Relaxed surfaces of MgBeB4C4 (Cm)

Miller indices refer to the conventional cell with roughly a = 13.7 Å, b = 2.7 Å, c = 4.6 Å, beta = 97.3°. A slab's termination, or an adsorbate's site, needn't be the most stable one. Unless it was free, the lattice is the bulk crystal's, which may come from another functional.

A (100) slab (16 B, 4 Be, 16 C and 4 Mg atoms), relaxed in r2SCAN with the first 18 atoms held:
40
Lattice="4.6263 0 0 0 5.4839 0 0 0 27.9552" pbc="T T F"
C 2.386 1.371 12.049
C 2.386 4.113 12.049
B 3.163 0 12.119
B 3.163 2.742 12.119
B 0.838 1.371 12.321
B 0.838 4.113 12.321
C 0.067 0 12.475
C 0.067 2.742 12.475
Mg 3.766 1.371 13.978
Mg 3.766 4.113 13.978
C 2.793 0 15.744
B 2.03 1.371 15.732
C 2.793 2.742 15.744
B 2.03 4.113 15.732
B 4.32 0 16.024
C 0.498 1.371 16.034
B 4.32 2.742 16.024
C 0.498 4.113 16.034
Mg 4.593 0 7.409
B 2.94 2.742 8.887
B 2.924 0 8.969
C 3.684 1.372 8.962
C 3.684 4.112 8.962
C 1.381 0 9.169
B 0.588 1.402 9.187
C 1.411 2.742 9.23
B 0.588 4.082 9.187
Be 2.28 1.41 10.282
Be 2.28 4.074 10.282
Be 1.4 0 17.13
Be 1.377 2.742 17.113
C 1.524 2.742 18.85
C 1.551 0 18.883
B 2.332 1.413 18.972
B 2.332 4.071 18.972
B 0.016 0 19.145
B 0.005 2.742 19.202
C 3.853 1.38 19.295
C 3.853 4.104 19.295
Mg 2.924 0 20.651

A (010) slab (32 B, 8 Be, 32 C and 8 Mg atoms), relaxed in r2SCAN:
80
Lattice="4.6263 0 0 -1.7133 13.6352 0 0 0 23.9169" pbc="T T F"
Be 2.133 10.35 6.739
Mg -0.005 0.108 7.026
Be 1.219 3.629 7.064
C 0.068 4.842 7.055
C 2.829 8.887 7.083
C 1.61 11.896 7.125
C 1.306 1.874 7.168
B 3.353 4.633 7.448
B -0.495 9.113 7.57
B 2.61 1.725 7.7
B 0.304 12.013 7.688
Mg -0.827 6.79 8.002
C 2.311 4.834 8.428
B 0.788 5.037 8.481
B 2.068 8.704 8.476
C 3.709 1.548 8.628
B 0.589 1.929 8.613
C 0.541 8.908 8.563
B 2.31 11.819 8.604
C -0.796 12.121 8.63
B 3.137 4.899 9.81
C 0.016 5.277 9.8
C 2.796 8.608 9.858
B -0.304 8.835 9.902
Be 1.382 9.937 9.937
Mg 0.013 0.022 10.013
B 2.871 1.675 9.969
C 1.345 1.932 9.99
C 1.539 11.711 9.974
B -0.001 11.961 10.039
Mg 3.71 6.8 11.096
Be 2.213 3.087 11.201
C 2.355 4.86 11.18
B 0.816 5.146 11.171
B 2.025 8.551 11.231
C 0.501 8.829 11.237
C 3.644 1.718 11.331
B 0.551 1.963 11.324
B 2.301 11.76 11.369
C -0.807 12.1 11.373
B 3.158 4.943 12.548
C 0.05 5.282 12.544
C 2.787 8.536 12.585
B -0.305 8.781 12.593
B 2.882 1.733 12.686
C 1.357 2.011 12.68
Be 1.357 9.904 12.716
C 1.498 11.678 12.737
B -0.041 11.963 12.746
Mg 2.853 13.618 12.821
C 2.395 4.893 13.943
B 0.856 5.143 13.878
Mg -0.844 6.839 13.904
B 2.014 8.492 13.948
C 0.489 8.749 13.927
B 0.553 2.017 14.015
Be 2.238 3.119 13.98
C 3.653 1.79 14.059
B 2.28 11.717 14.107
C -0.84 12.095 14.117
B 3.166 5.001 15.313
C 0.061 5.304 15.287
C 2.853 8.365 15.289
B -0.268 8.747 15.304
B 2.924 1.886 15.441
C 1.397 2.091 15.354
B -0.069 11.855 15.436
C 1.455 11.652 15.489
Mg -1.684 13.607 15.915
B 1.16 5.196 16.228
B 1.753 8.543 16.217
B 0.362 2.295 16.347
B 2.496 11.45 16.469
C 0.449 8.691 16.749
C 3.686 2.07 16.834
C 2.467 5.078 16.792
Mg -0.861 6.926 16.89
Be 0.362 10.447 16.853
C -0.788 11.659 16.862
Be 2.989 3.532 17.178

A (100) slab (8 B, 2 Be, 8 C and 2 Mg atoms), relaxed in r2SCAN with the first 9 atoms held:
20
Lattice="2.742 0 0 0 4.6263 0 0 0 26.2012" pbc="T T F"
B 0 3.163 10.365
B 1.371 0.838 10.567
C 0 0.067 10.721
Mg 1.371 3.766 12.224
B 1.371 2.03 13.978
C 0 2.793 13.99
C 1.371 0.498 14.28
B 0 4.32 14.27
Be 0 1.388 15.367
B 0 3.073 7.173
C 1.371 3.786 7.271
B 1.371 0.704 7.381
C 0 1.498 7.428
Be 1.371 2.347 8.505
C 1.371 2.389 10.323
C 0 1.516 17.126
B 1.371 2.287 17.194
B 0 4.597 17.381
C 1.371 3.826 17.522
Mg 0 2.868 19.062

A (401) slab (16 B, 4 Be, 16 C and 4 Mg atoms), relaxed in r2SCAN with the first 17 atoms held:
40
Lattice="2.742 0 0 1.371 12.1933 0 0 0 25.9556" pbc="T T F"
B 1.371 0.727 10.811
B 2.742 7.522 11.036
C 2.742 1.353 11.248
Be 1.371 11.611 11.604
C 2.742 8.592 12.187
B 2.742 2.463 12.333
B 1.371 9.317 12.49
C 1.371 3.124 12.791
Mg 1.371 6.983 12.914
C 1.371 10.753 13.13
B 1.371 4.563 13.397
B 2.742 11.358 13.622
C 2.742 5.189 13.835
Be 2.742 3.254 14.191
C 1.371 0.235 14.774
B 2.742 6.298 14.92
B 2.742 0.96 15.077
B 1.371 8.132 6.505
C 2.742 8.305 6.75
B 2.742 9.31 8.022
C 1.371 9.733 8.644
Be 1.371 8.349 9.611
B 1.371 10.888 9.691
C 2.742 4.724 9.788
B 1.371 5.473 9.883
C 2.742 11.5 10.203
Mg 1.371 3.129 10.264
C 1.371 6.918 10.528
C 1.371 6.959 15.362
Mg 1.371 10.801 15.61
C 2.742 2.4 15.754
B 1.371 8.523 15.81
C 2.742 9.163 16.104
B 1.371 3.005 16.217
Be 2.742 7.378 16.564
C 1.371 4.137 17.336
B 2.742 4.789 17.616
Mg 2.742 2.304 18.088
C 2.742 6.38 18.239
B 1.371 6.604 18.476

A (201) slab (24 B, 6 Be, 24 C and 6 Mg atoms), relaxed in r2SCAN with the first 24 atoms held:
60
Lattice="5.4839 0 0 1.371 8.7488 0 0 0 25.3912" pbc="T T F"
B 1.371 4.551 10.765
B 4.113 4.551 10.765
B 2.742 1.019 11.021
B 5.484 1.019 11.021
C 2.742 5.047 11.398
C 5.484 5.047 11.398
C 2.742 1.701 12.437
C 5.484 1.701 12.437
B 2.742 6.243 12.402
B 5.484 6.243 12.402
Mg 2.742 8.698 12.656
Mg 5.484 8.698 12.656
Be 1.371 4.758 12.773
Be 4.113 4.758 12.773
B 1.371 2.304 12.942
B 4.113 2.304 12.942
C 1.371 6.711 13.005
C 4.113 6.711 13.005
C 1.371 3.487 13.977
C 4.113 3.487 13.977
B 1.371 7.45 14.37
B 4.113 7.45 14.37
B 2.742 3.919 14.626
B 5.484 3.919 14.626
B 4.113 2.028 7.208
B 1.371 1.868 7.546
C 2.766 2.17 7.653
C 5.461 2.17 7.653
B 2.738 3.269 8.856
B 5.488 3.268 8.857
Mg 5.481 5.848 8.981
Mg 2.742 5.859 9.041
C 1.373 7.457 9.04
C 4.11 7.459 9.038
Be 4.112 1.784 9.234
C 4.113 3.717 9.431
B 2.742 8.148 9.352
B 5.483 8.095 9.381
C 1.371 3.68 9.484
C 1.371 0.6 10.401
C 4.113 0.557 10.409
Be 1.371 2.359 10.801
C 2.742 7.973 14.966
C 5.484 7.977 14.963
B 1.371 0.591 15.826
B 4.113 0.592 15.826
C 2.742 4.691 16.021
C 5.483 4.692 16.021
C 2.742 1.118 16.307
C 5.484 1.118 16.307
Be 1.371 8.029 16.268
Be 4.113 8.029 16.268
Mg 1.371 2.78 16.36
Mg 4.113 2.779 16.377
B 1.371 5.241 16.468
B 4.113 5.242 16.468
C 1.371 6.58 17.541
C 4.113 6.581 17.541
B 2.742 6.723 17.825
B 5.484 6.724 17.826
